Relaxed surfaces of KSrFe4As4 (P4/mmm)

Miller indices refer to the conventional cell with roughly a = 3.9 Å, c = 13.2 Å. A slab's termination, or an adsorbate's site, needn't be the most stable one. Unless it was free, the lattice is the bulk crystal's, which may come from another functional.

A (103) slab (32 As, 32 Fe, 8 K and 8 Sr atoms), relaxed in r2SCAN:
80
Lattice="7.8862 0 0 3.5436 17.8424 0 0 0 26.0681" pbc="T T F"
Fe 3.979 5.994 8.053
Fe 7.922 5.994 8.053
As 4.107 3.614 8.259
As 8.051 3.614 8.259
Fe 5.723 15.289 8.293
Fe 9.667 15.289 8.293
As 5.868 12.924 8.459
As 9.811 12.924 8.459
As 1.989 7.145 8.572
As 5.932 7.145 8.572
K 3.951 10.096 8.557
K 7.894 10.096 8.557
As 3.738 16.523 8.718
As 7.681 16.523 8.718
Sr 2.165 1.223 8.807
Sr 6.108 1.223 8.807
Fe 2.129 4.766 9.261
Fe 6.072 4.766 9.261
Fe 3.934 14.07 9.408
Fe 7.877 14.07 9.408
Fe 4.247 3.551 10.692
Fe 8.19 3.551 10.692
Fe 5.906 12.646 10.852
Fe 9.849 12.646 10.852
As 4.124 1.162 11.338
As 8.068 1.162 11.338
As 2.056 10.278 11.336
As 6 10.278 11.336
K 4.068 7.409 11.507
K 8.011 7.409 11.507
Sr 5.822 16.335 11.581
Sr 9.765 16.335 11.581
As 2.262 4.502 11.702
As 6.205 4.502 11.702
As 3.948 13.713 11.838
As 7.891 13.713 11.838
Fe 4.026 11.312 12.304
Fe 7.969 11.312 12.304
Fe 2.137 2.159 12.363
Fe 6.08 2.159 12.363
Fe 2.206 10.025 13.705
Fe 6.149 10.025 13.705
Fe 0.317 0.871 13.764
Fe 4.26 0.871 13.764
As 3.938 16.313 14.23
As 7.881 16.313 14.23
As 2.08 7.682 14.366
As 6.023 7.682 14.366
Sr 6.007 13.691 14.487
Sr 9.951 13.691 14.487
K 4.218 4.775 14.561
K 8.161 4.775 14.561
As 2.286 1.906 14.732
As 6.229 1.906 14.732
As 4.161 11.022 14.73
As 8.104 11.022 14.73
Fe 5.923 17.38 15.216
Fe 9.866 17.38 15.216
Fe 4.039 8.632 15.376
Fe 7.982 8.632 15.376
Fe 3.952 15.956 16.66
Fe 7.895 15.956 16.66
Fe 2.214 7.418 16.807
Fe 6.157 7.418 16.807
Sr 2.178 10.961 17.261
Sr 6.121 10.961 17.261
As 4.148 13.503 17.35
As 8.091 13.503 17.35
K 4.335 2.087 17.511
K 8.278 2.087 17.511
As 2.354 5.039 17.496
As 6.297 5.039 17.496
As 5.961 17.102 17.609
As 9.904 17.102 17.609
As 4.178 8.57 17.81
As 8.121 8.57 17.81
Fe 6.106 14.737 17.775
Fe 10.049 14.737 17.775
Fe 4.306 6.19 18.015
Fe 8.25 6.19 18.015

A (001) slab (8 As, 8 Fe, 2 K and 2 Sr atoms, net moment 1.6 μB), relaxed in r2SCAN:
20
Lattice="5.4814 0 0 0 5.6698 0 0 0 28.9233" pbc="T T F"
K 2.741 2.818 8.22
As 0 2.748 9.835
As 2.741 5.645 9.886
Fe 1.399 1.412 11.279
Fe 4.083 1.412 11.279
Fe 1.254 4.256 11.251
Fe 4.227 4.256 11.251
As 0 0.06 12.738
As 2.741 2.886 12.668
Sr 2.741 0.02 14.434
Sr 0 2.854 14.49
As 2.741 2.895 16.185
As 0 0.052 16.255
Fe 1.342 4.247 17.644
Fe 4.14 4.247 17.644
Fe 1.487 1.421 17.672
Fe 3.995 1.421 17.672
As 0 2.81 19.037
As 2.741 5.583 19.088
K 0 5.653 20.703

A (314) slab (40 As, 40 Fe, 10 K and 10 Sr atoms), relaxed in r2SCAN:
100
Lattice="12.5948 0 0 2.3856 14.2455 0 0 0 27.2266" pbc="T T F"
K 9.526 3.296 7.484
As 13.424 7.844 7.883
As 12.124 0.442 8.095
Fe 11.475 6.51 8.149
Sr 10.849 9.626 8.541
As 7.295 5.118 8.865
As 8.574 11.835 8.906
As 3.762 0.62 8.951
Fe 2.736 6.973 9.011
As 4.799 8.155 8.963
Fe 3.953 14.047 9.108
Fe 10.104 0.524 9.317
Fe 10.44 13.088 9.296
Fe 9.16 6.314 9.35
K 0.995 3.109 9.52
Sr 2.207 10.047 9.65
As 12.425 12.093 10.024
As 7.683 1.021 10.101
As 11.096 5.235 10.14
Fe 6.604 6.98 10.085
Fe 7.966 13.835 10.054
Fe 12.87 6.959 10.155
As 8.554 8.446 10.199
Fe 14.261 13.625 10.301
Sr 6.183 10.541 10.437
K 4.912 3.451 10.488
As 3.689 12.548 11.001
As 2.24 5.819 11.051
Fe 3.005 0.096 11.162
Fe 4.006 7.535 11.174
Fe 10.363 7.24 11.39
As 10.994 1.367 11.515
As 12.151 8.911 11.475
Fe 11.614 13.905 11.485
K 8.547 3.815 11.882
Sr 9.707 10.927 11.935
Fe 0.404 0.229 12.33
Fe 6.701 0.374 12.303
As 5.789 6.323 12.303
Fe 7.774 7.652 12.348
As 7.189 13.123 12.274
Fe 1.448 7.692 12.39
As 2.184 1.91 12.546
As 3.257 9.382 12.598
K 12.267 4.241 13.139
Sr 13.363 11.321 13.207
Fe 4.131 0.834 13.507
Fe 5.252 8.335 13.503
As 7.224 9.762 13.536
As 6.046 2.327 13.608
As 9.631 6.625 13.613
Fe 10.425 0.618 13.719
Fe 11.546 8.118 13.715
As 10.838 13.436 13.685
Sr 4.7 11.878 14.014
K 3.41 4.711 14.082
As 14.806 13.816 14.623
As 13.493 7.043 14.675
Fe 1.635 1.262 14.832
Fe 7.904 1.302 14.874
As 9.889 2.629 14.918
Fe 8.975 8.578 14.918
Fe 2.678 8.724 14.892
As 10.873 10.076 14.947
K 7.131 5.138 15.339
Sr 8.356 12.271 15.287
As 3.526 0.041 15.747
As 4.682 7.585 15.707
Fe 6.449 9.293 15.737
Fe 5.313 1.712 15.831
Fe 11.671 1.418 16.048
Fe 12.672 8.856 16.059
As 0.842 3.134 16.171
As 14.374 10.65 16.221
K 10.765 5.503 16.732
Sr 11.879 12.658 16.784
Fe 3.802 9.572 16.921
As 7.123 0.507 17.022
Fe 2.807 1.994 17.067
Fe 9.073 1.973 17.137
As 4.581 3.718 17.081
As 7.995 7.931 17.12
Fe 10.096 9.363 17.168
As 5.638 11.104 17.199
Sr 3.261 13.152 17.571
K 2.088 5.843 17.699
Fe 6.518 2.639 17.871
Fe 5.574 8.429 17.905
Fe 7.623 10.109 17.926
Fe 14.109 9.149 18.113
Fe 0.346 1.98 18.21
As 10.878 0.797 18.258
As 11.915 8.332 18.271
As 9.489 11.363 18.315
As 8.383 3.836 18.356
Sr 7.214 13.572 18.68
Fe 4.203 2.442 19.072
As 3.553 8.51 19.127
As 2.253 1.109 19.338
K 6.151 5.656 19.735

A (110) slab (16 As, 16 Fe, 4 K and 4 Sr atoms, net moment 0.3 μB), relaxed in r2SCAN:
40
Lattice="5.6698 0 0 0 13.3633 0 0 0 26.5228" pbc="T T F"
Fe 1.279 9.63 7.925
Fe 4.211 9.875 7.943
K 2.863 0.354 8.924
As 0.04 11.387 8.945
Sr 5.643 6.283 9.045
As 2.851 8.222 8.966
As 0.069 2.385 9.191
As 2.765 4.732 9.184
Fe 1.447 9.848 10.387
Fe 4.272 9.862 10.351
Fe 4.248 3.517 10.511
Fe 1.427 3.523 10.688
As 5.645 8.382 11.698
As 2.888 11.275 11.736
K 0.035 0.071 11.837
Sr 2.823 6.6 11.855
As 2.898 2.138 12.007
As 5.605 4.893 12.038
Fe 1.412 9.861 13.007
Fe 4.264 9.847 13.155
Fe 1.429 3.517 13.368
Fe 4.247 3.502 13.516
As 2.771 8.47 14.485
As 0.063 11.226 14.516
Sr 5.657 6.764 14.668
K 2.87 13.292 14.686
As 0.053 2.088 14.787
As 2.811 4.981 14.825
Fe 4.262 9.84 15.835
Fe 1.413 9.846 16.012
Fe 4.282 3.515 16.136
Fe 1.437 3.502 16.171
As 5.6 8.632 17.339
As 2.904 10.978 17.332
Sr 2.809 7.08 17.478
As 2.875 1.976 17.577
As 0.016 5.142 17.556
K 0.028 13.009 17.598
Fe 1.376 3.488 18.58
Fe 4.114 3.734 18.598

A (112) slab (24 As, 24 Fe, 6 K and 6 Sr atoms, net moment 1.5 μB), relaxed in r2SCAN:
60
Lattice="5.6698 0 0 0 14.4438 0 0 0 29.8105" pbc="T T F"
As 0.022 2.452 7.853
As 5.648 9.399 7.881
K 2.807 11.349 8.323
Sr 2.847 3.983 8.471
Fe 4.324 0.741 8.699
Fe 1.298 7.725 8.688
Fe 4.335 7.69 8.663
Fe 1.279 0.788 8.898
As 0.032 5.711 9.101
As 5.638 13.248 9.276
As 2.809 8.448 10.321
As 2.878 1.484 10.472
Fe 4.291 6.601 10.91
Fe 1.413 6.534 10.986
Sr 0.011 3.145 11.095
K 5.655 10.385 11.13
Fe 4.276 14.03 11.14
Fe 1.399 14.063 11.075
As 2.882 4.731 11.737
As 2.822 12.232 11.901
As 5.65 7.305 12.788
As 0.038 0.367 12.966
Fe 1.42 5.512 13.514
Sr 2.851 2.006 13.63
K 2.813 9.248 13.639
Fe 4.25 5.477 13.653
Fe 4.256 12.999 13.668
Fe 1.423 12.922 13.784
As 0.06 3.64 14.291
As 5.599 11.147 14.447
As 2.764 6.299 15.364
As 2.895 13.807 15.52
Fe 4.258 4.524 16.026
Fe 1.421 4.448 16.143
Sr 0.016 0.997 16.18
K 5.648 8.199 16.171
Fe 1.415 11.97 16.158
Fe 4.255 11.935 16.296
As 2.873 2.636 16.845
As 2.816 10.142 17.022
As 5.657 5.214 17.91
As 0.047 12.715 18.074
Fe 1.441 3.417 18.67
Fe 4.234 3.384 18.736
K 2.82 7.062 18.681
Sr 2.846 14.302 18.715
Fe 4.248 10.912 18.825
Fe 1.457 10.846 18.901
As 0.043 1.519 19.339
As 5.644 8.999 19.489
As 2.803 4.199 20.535
As 2.867 11.735 20.71
Fe 4.114 2.215 20.913
Fe 1.489 2.262 21.112
Fe 4.133 9.722 21.123
Fe 1.5 9.756 21.148
Sr 0.012 13.464 21.339
K 5.642 6.098 21.488
As 2.813 8.048 21.93
As 2.857 0.551 21.957

A (312) slab (40 As, 40 Fe, 10 K and 10 Sr atoms, net moment 3 μB), relaxed in r2SCAN with the first 39 atoms held:
100
Lattice="12.5948 0 0 -5.1046 13.5892 0 0 0 28.6114" pbc="T T F"
As 11.069 3.829 12.281
As 8.516 10.313 12.339
Fe 0.346 5.321 12.633
Fe 6.644 5.321 12.633
K 4.771 1.792 12.657
Sr 2.219 8.587 12.657
Fe -2.206 11.852 12.682
Fe 4.091 11.852 12.682
As 8.516 6.86 12.976
As 5.964 13.345 13.033
As 2.219 4.053 13.495
As -0.334 10.537 13.552
Fe 4.091 5.545 13.846
Fe 10.389 5.545 13.846
K 8.516 2.016 13.871
Sr 5.964 8.811 13.871
Fe 1.539 12.076 13.895
Fe 7.836 12.076 13.895
As -0.334 7.084 14.189
As -2.886 13.569 14.247
As 5.964 4.277 14.708
As 3.412 10.761 14.765
K -0.334 2.24 15.084
Fe 1.539 5.769 15.06
Fe 7.836 5.769 15.06
Sr -2.886 9.035 15.084
Fe -1.013 12.3 15.108
Fe 5.284 12.3 15.108
As 3.412 7.308 15.403
As 5.964 0.203 15.46
As 9.709 4.501 15.921
As 7.157 10.985 15.978
K 3.412 2.464 16.297
Fe -1.013 5.993 16.273
Fe 5.284 5.993 16.273
Sr 0.859 9.259 16.297
Fe -3.566 12.524 16.321
Fe 2.732 12.524 16.321
As 7.157 7.532 16.616
K 1.925 0.915 7.811
K 6.539 2.269 7.988
As 5.938 6.157 8.015
Fe 3.944 4.848 8.101
As 3.287 12.647 8.355
As -0.203 3.26 8.567
Sr 3.375 7.842 9.078
As 7.499 12.135 9.094
Fe 7.79 5.247 9.222
Fe 1.637 4.404 9.287
As 9.883 6.322 9.276
Fe 5.216 11.667 9.299
Fe -1.031 10.952 9.422
Fe 1.167 12.53 9.437
As 3.588 3.214 9.833
As 1.008 9.894 9.784
Fe -0.948 4.891 10.035
Fe 5.303 4.946 10.097
Sr 7.361 8.236 10.096
K 9.954 1.448 10.158
Fe 2.89 11.311 10.393
As 0.996 6.355 10.531
Fe -3.313 11.592 10.462
As -1.341 13.008 10.499
As 7.269 3.672 10.947
As 4.815 10.044 11.051
Fe 9.154 5.197 11.326
Fe 2.89 5.023 11.408
Sr -1.469 8.241 11.419
Fe 6.65 11.674 11.367
K 0.96 1.561 11.463
Fe 0.292 11.489 11.522
As 4.736 6.627 11.782
As 2.128 13.121 11.839
As 9.781 0.442 16.705
As -1.728 11.192 17.138
As 0.879 4.756 17.165
Fe 0.121 12.689 17.412
Fe 2.714 6.311 17.545
Fe 9.112 6.195 17.555
Sr 4.455 9.391 17.614
Fe 6.582 12.651 17.624
K 7.073 2.621 17.767
As -1.729 7.886 17.822
As 1.009 0.552 18.076
As 4.516 5.079 18.373
Fe 6.605 6.077 18.415
Fe 0.221 6.701 18.37
As 1.926 11.676 18.491
Fe 4.066 12.624 18.493
K 11.174 2.876 18.789
Sr 8.333 9.596 18.757
Fe -2.223 12.84 18.933
As 2.005 8.007 19.069
As 4.821 0.423 19.265
Fe -2.057 6.218 19.491
As 5.773 11.435 19.606
As 8.378 5.371 19.742
Fe 7.834 12.603 19.799
Sr -0.294 10.09 19.907
As -2.931 11.543 20.758

A (113) slab (40 As, 40 Fe, 10 K and 10 Sr atoms, net moment 1.3 μB), relaxed in r2SCAN:
100
Lattice="5.6698 0 0 0 31.3803 0 0 0 27.2313" pbc="T T F"
K 5.642 0.121 7.931
As 5.669 21.278 7.93
As 2.853 5.499 8.023
Fe 1.342 19.431 8.504
Fe 1.491 3.678 8.599
Fe 4.402 19.472 8.692
Fe 4.103 3.688 8.79
As 0.034 17.45 8.792
Sr 2.837 22.717 8.774
As 2.805 1.651 8.854
Sr 5.664 6.958 8.885
As 2.837 12.383 9.15
As 0.003 28.269 9.059
Fe 4.375 26.442 9.613
Fe 1.313 26.45 9.604
Fe 1.518 10.6 9.669
Fe 4.145 10.576 9.652
As 0.022 24.376 9.656
As 2.794 8.547 9.768
K 0.001 14.289 9.797
As 2.798 19.911 10.348
K 2.832 29.941 10.282
As 0.033 4.146 10.445
Fe 1.398 17.947 10.745
Fe 4.285 17.989 10.667
Fe 1.448 2.184 10.826
Fe 4.227 2.218 10.784
As 2.863 16.066 11.225
Sr 0.006 21.459 11.208
As 5.665 0.31 11.35
Sr 2.824 5.699 11.329
As 0.005 11.062 11.392
As 2.835 26.795 11.36
Fe 4.278 24.847 11.618
Fe 4.217 9.119 11.704
Fe 1.394 24.831 11.658
Fe 1.424 9.072 11.765
As 2.866 22.895 12.06
As 5.625 7.151 12.181
K 2.84 12.883 12.469
K 5.664 28.531 12.503
As 5.625 18.462 12.657
As 2.868 2.698 12.752
Fe 1.411 16.557 13.064
Fe 1.421 0.808 13.218
Fe 4.242 16.477 13.18
Fe 4.263 0.722 13.299
As 0.029 14.613 13.57
Sr 2.834 19.971 13.551
As 5.631 25.33 13.559
Sr 5.669 4.228 13.68
As 2.864 9.586 13.661
As 2.796 30.25 13.672
Fe 1.428 23.477 13.932
Fe 4.255 23.391 14.014
Fe 1.407 7.722 14.051
Fe 4.246 7.642 14.167
As 0.034 21.501 14.479
As 2.79 5.737 14.574
K 2.829 27.048 14.728
K 0.005 11.316 14.762
As 2.79 17.048 15.05
As 0.031 1.304 15.172
Fe 1.382 15.08 15.527
Fe 4.259 15.127 15.466
Fe 1.443 30.733 15.613
Fe 4.229 30.748 15.573
As 2.84 13.138 15.839
Sr 5.659 18.5 15.902
As 2.83 23.89 15.881
As 0 28.784 15.872
Sr 2.841 2.74 16.023
As 0.028 8.134 16.006
Fe 1.393 21.981 16.447
Fe 4.283 22.015 16.405
Fe 4.233 6.253 16.486
Fe 1.451 6.21 16.564
As 2.868 20.054 16.786
As 5.633 4.289 16.884
K 5.667 25.639 16.949
K 2.836 9.911 17.434
As 5.629 15.652 17.463
Fe 1.31 13.623 17.579
Fe 4.353 13.599 17.563
Fe 1.54 29.138 17.618
Fe 4.148 29.129 17.627
As 2.856 31.203 17.575
As 0.002 11.816 18.082
As 2.838 27.311 18.173
Sr 2.829 17.241 18.346
As 2.869 6.75 18.439
Fe 1.268 20.512 18.441
As 5.64 22.548 18.377
Sr 0.002 1.483 18.457
Fe 1.568 4.727 18.54
Fe 4.326 20.521 18.632
Fe 4.176 4.769 18.728
As 0.018 18.7 19.208
As 2.834 2.921 19.301
K 2.808 24.078 19.3

A (111) slab (32 As, 32 Fe, 8 K and 8 Sr atoms, net moment 3.4 μB), relaxed in r2SCAN:
80
Lattice="5.6698 0 0 0 27.2829 0 0 0 27.5878" pbc="T T F"
Fe 1.402 3.294 7.903
Fe 4.364 3.506 7.945
As 0.011 24.681 8.086
K 2.85 26.66 8.118
As 5.631 1.574 8.564
Fe 1.372 23.181 9.188
As 2.784 4.644 9.261
Fe 4.396 23.25 9.314
As 0.006 17.859 9.419
Sr 5.645 6.486 9.733
Sr 2.836 19.53 9.705
As 5.657 21.331 10.016
As 2.755 7.943 10.209
Fe 1.408 2.716 10.299
Fe 4.231 2.786 10.25
Fe 4.317 16.305 10.579
As 0.061 10.207 10.711
Fe 1.262 16.415 10.735
As 2.855 24.282 10.727
K 2.851 12.262 10.845
K 0.018 26.326 11.035
As 2.873 1.081 11.327
As 0.046 14.495 11.458
Fe 1.38 22.572 11.639
Fe 4.271 22.544 11.715
Fe 4.235 8.832 11.766
As 5.619 3.861 11.909
Fe 1.411 8.779 11.943
As 2.832 17.399 12.149
Sr 2.803 5.549 12.428
Sr 5.665 19.174 12.434
As 2.808 20.877 12.786
Fe 1.39 2.15 12.881
Fe 4.248 2.132 13.04
As 5.584 7.157 12.966
Fe 4.304 15.665 13.045
Fe 1.409 15.656 13.152
As 0.033 23.604 13.375
As 2.885 9.843 13.518
K 0.02 11.896 13.771
K 2.854 25.725 13.816
As 0.05 0.494 14.07
As 2.868 14.016 14.212
Fe 4.244 21.965 14.436
Fe 1.413 8.206 14.548
Fe 1.469 21.955 14.543
As 2.749 3.18 14.622
Fe 4.224 8.188 14.706
As 5.643 16.744 14.801
Sr 5.637 4.789 15.16
Sr 2.83 18.447 15.154
As 5.667 20.222 15.439
Fe 4.246 1.558 15.645
As 2.784 6.477 15.679
Fe 1.4 1.505 15.822
Fe 4.215 15.049 15.949
Fe 1.436 15.076 15.873
As 2.881 23.125 16.13
As 0.039 9.256 16.261
K 2.853 11.295 16.553
K 0.016 25.358 16.743
As 2.896 0.131 16.877
As 0.02 13.338 16.861
Fe 4.097 21.205 16.853
Fe 1.482 21.315 17.009
Fe 1.396 7.552 17.338
Fe 4.242 7.622 17.289
As 5.589 2.395 17.379
As 2.822 16.29 17.572
Sr 2.81 3.852 17.855
Sr 0.001 18.091 17.883
As 2.84 19.761 18.168
As 5.619 5.694 18.327
Fe 1.561 14.371 18.274
Fe 4.207 14.44 18.4
As 2.796 8.764 19.024
K 0.015 10.96 19.469
As 2.846 12.939 19.502
Fe 1.529 6.831 19.643
Fe 4.237 7.044 19.685

A (113) slab (40 As, 40 Fe, 10 K and 10 Sr atoms), relaxed in r2SCAN with the first 34 atoms held:
100
Lattice="5.6698 0 0 0 31.3803 0 0 0 26.9842" pbc="T T F"
Fe 1.417 9.14 11.795
Fe 4.252 9.14 11.795
Fe 1.417 24.83 11.795
Fe 4.252 24.83 11.795
As 0 7.186 12.201
As 2.835 22.876 12.201
K 2.835 12.818 12.449
K 0 28.508 12.449
As 2.835 2.759 12.696
As 0 18.449 12.696
Fe 1.417 0.805 13.102
Fe 4.252 0.805 13.102
Fe 1.417 16.495 13.102
Fe 4.252 16.495 13.102
As 0 14.582 13.534
As 2.835 30.272 13.534
Sr 0 4.255 13.616
Sr 2.835 19.945 13.616
As 2.835 9.617 13.697
As 0 25.308 13.697
Fe 1.417 7.704 14.129
Fe 4.252 7.704 14.129
Fe 1.417 23.394 14.129
Fe 4.252 23.394 14.129
As 2.835 5.75 14.536
As 0 21.44 14.536
K 0 11.382 14.783
K 2.835 27.072 14.783
As 0 1.323 15.03
As 2.835 17.013 15.03
Fe 1.417 15.059 15.437
Fe 4.252 15.059 15.437
Fe 1.417 30.749 15.437
Fe 4.252 30.749 15.437
K 0 0.111 7.88
K 2.835 15.801 7.88
As 2.835 5.586 8.011
As 0 21.276 8.011
Fe 1.543 3.751 8.671
Fe 4.127 3.751 8.671
Fe 1.292 19.441 8.671
Fe 4.378 19.441 8.671
As 2.835 1.695 8.756
As 0 17.385 8.756
Sr 0 7.051 8.914
Sr 2.835 22.741 8.914
As 2.835 12.498 9.032
As 0 28.188 9.032
Fe 1.527 10.708 9.684
Fe 4.143 10.708 9.684
Fe 1.308 26.398 9.684
Fe 4.362 26.398 9.684
As 2.835 8.653 9.826
As 0 24.343 9.826
K 0 14.224 10.192
K 2.835 29.914 10.192
As 0 4.202 10.398
As 2.835 19.892 10.398
Fe 1.455 2.242 10.724
Fe 4.215 2.242 10.724
Fe 1.38 17.932 10.724
Fe 4.29 17.932 10.724
As 0 0.328 11.214
As 2.835 16.018 11.214
Sr 2.835 5.752 11.305
Sr 0 21.442 11.305
As 0 11.101 11.429
As 2.835 26.791 11.429
As 2.835 13.094 15.821
As 0 28.784 15.821
Sr 2.835 2.761 15.911
Sr 0 18.451 15.911
As 0 8.142 16.026
As 2.835 23.832 16.026
Fe 1.447 6.231 16.499
Fe 4.223 6.231 16.499
Fe 1.388 21.921 16.499
Fe 4.282 21.921 16.499
As 0 4.274 16.841
As 2.835 19.964 16.841
K 2.835 9.924 17.42
As 0 15.611 17.397
K 0 25.614 17.42
As 2.835 31.301 17.397
Fe 1.315 13.583 17.547
Fe 4.355 13.583 17.547
Fe 1.52 29.273 17.547
Fe 4.15 29.273 17.547
As 0 11.802 18.103
As 2.835 27.492 18.103
Sr 0 1.443 18.32
Sr 2.835 17.133 18.32
As 2.835 6.77 18.409
As 0 22.461 18.409
Fe 1.538 4.758 18.572
Fe 4.131 4.758 18.572
Fe 1.297 20.448 18.572
Fe 4.373 20.448 18.572
As 2.835 2.928 19.214
As 0 18.618 19.214

A (310) slab (40 As, 40 Fe, 10 K and 10 Sr atoms), relaxed in r2SCAN:
100
Lattice="12.5948 0 0 0 13.3633 0 0 0 27.8976" pbc="T T F"
As 4.988 3.071 8.066
Fe 9.003 3.857 8.19
As 11.128 4.854 8.207
K 10.901 0.131 8.331
Sr 4.744 6.329 8.415
As 11.144 8.505 8.413
As 4.583 11.401 8.555
K 2.537 1.077 8.821
Fe 0.444 9.54 9.143
Fe 6.795 3.508 9.336
Fe 0.278 3.83 9.356
Fe 6.596 10.459 9.353
As 2.451 8.388 9.499
As 8.791 11.271 9.468
As 2.375 4.883 9.564
Sr 8.84 6.784 9.638
As 8.545 2.017 9.695
Fe 2.541 11.101 9.706
Fe 10.374 3.533 10.153
Fe 10.613 9.955 10.191
Fe 4.282 3.651 10.299
Fe 4.298 9.695 10.289
As 6.277 8.424 10.631
As 0.113 11.334 10.646
Sr 12.427 6.652 10.728
K 6.008 0.159 10.792
As 12.326 2.095 10.844
As 6.206 5.076 10.985
Fe 1.611 3.579 11.429
Fe 8.033 10.022 11.365
Fe 1.68 9.608 11.497
Fe 8.001 3.462 11.605
K 9.839 0.017 12.103
As 3.518 2.156 12.092
Sr 3.539 6.675 12.09
As 9.854 8.521 12.055
As 3.484 11.207 12.07
As 9.898 4.867 12.161
Fe 11.746 9.948 12.535
Fe 5.446 3.486 12.646
Fe 5.457 9.822 12.579
Fe 11.796 3.456 12.807
K 1.07 0.027 13.248
As 7.267 11.311 13.263
As 7.286 2.059 13.429
As 1.069 4.905 13.413
Sr 7.373 6.733 13.358
As 0.896 8.37 13.364
Fe 2.796 9.805 13.87
Fe 9.19 9.947 13.877
Fe 9.216 3.421 14.018
Fe 3.014 3.563 14.024
As 4.915 4.998 14.53
Sr 11.032 6.635 14.536
As 4.742 8.463 14.481
As 11.12 11.309 14.465
As 11.139 2.057 14.631
K 4.74 13.342 14.646
Fe 6.61 9.912 15.087
Fe 0.365 9.882 15.248
Fe 0.353 3.546 15.315
Fe 6.66 3.42 15.359
As 8.508 8.501 15.733
As 2.327 2.161 15.824
As 8.552 4.847 15.839
Sr 2.271 6.693 15.804
As 2.293 11.212 15.802
K 8.566 13.352 15.791
Fe 10.405 9.907 16.288
Fe 4.131 3.76 16.397
Fe 10.373 3.346 16.529
Fe 4.2 9.789 16.466
As 12.2 8.293 16.909
As 6.08 11.273 17.05
K 12.397 13.209 17.101
As 5.698 2.035 17.248
Sr 5.978 6.716 17.166
As 12.128 4.944 17.262
Fe 1.513 3.673 17.605
Fe 1.529 9.718 17.595
Fe 7.792 3.413 17.703
Fe 8.031 9.836 17.741
Fe 3.27 2.268 18.188
As 9.86 11.352 18.198
Sr 9.565 6.584 18.256
As 3.436 8.486 18.331
As 9.614 2.098 18.426
As 3.36 4.98 18.395
Fe 11.81 2.909 18.541
Fe 5.533 9.538 18.538
Fe 11.61 9.86 18.558
Fe 5.366 3.829 18.751
K 3.274 12.292 19.072
As 1.227 1.966 19.338
As 7.261 4.864 19.481
Sr 1.066 7.039 19.479
K 7.505 13.237 19.563
As 7.278 8.514 19.687
Fe 9.403 9.511 19.704
As 0.823 10.299 19.827
